Relaxed point defects in Pd7CaSb (P4/mmm)

Each is one defect in a periodic cell, named by the atoms that it adds and removes. Nearby atoms may have rearranged, and its site needn't be the most stable one. Unless it was free, the lattice is the bulk crystal's, which may come from another functional.

One interstitial H atom (Ca4HPd28Sb4), relaxed in r2SCAN with the lattice free:
37
Lattice="-4.087 -4.089 0 -8.1739 0 0 20.4348 0 -18.6605" pbc="T T T"
Pd 8.178 -2.09 -16.807
Pd 12.264 -2.09 -16.807
Pd 10.221 -0.046 -16.806
Pd 14.308 -0.045 -16.807
Sb 10.221 -2.09 -15.175
Sb 14.308 -2.089 -15.176
Pd 8.178 -2.088 -13.53
Pd 12.264 -2.088 -13.53
Pd 10.221 -0.045 -13.531
Pd 14.308 -0.044 -13.53
Pd 10.221 -2.085 -11.455
Pd 6.134 -2.085 -11.436
Ca 8.18 -0.042 -11.43
Ca 12.262 -0.042 -11.43
H 2.047 -2.23 -9.396
Pd 4.094 -2.085 -9.378
Pd 8.174 -2.085 -9.378
Pd 6.134 -0.061 -9.377
Pd 10.221 -0.022 -9.378
Pd -2.04 -2.085 -7.321
Pd 2.047 -2.085 -7.3
Ca 0.006 -0.042 -7.326
Ca 4.088 -0.042 -7.326
Pd -4.084 -2.088 -5.226
Pd 0.004 -2.088 -5.226
Pd -2.04 -0.044 -5.227
Pd 2.047 -0.045 -5.225
Sb -6.127 -2.09 -3.581
Sb -2.04 -2.089 -3.581
Pd 2.047 -0.046 -1.951
Pd -4.084 -2.09 -1.949
Pd 0.004 -2.09 -1.949
Pd -2.04 -0.045 -1.949
Pd -6.127 -2.09 -0.048
Pd -2.04 -2.09 -0.047
Pd -4.084 -0.046 -0.048
Pd 0.003 -0.046 -0.048
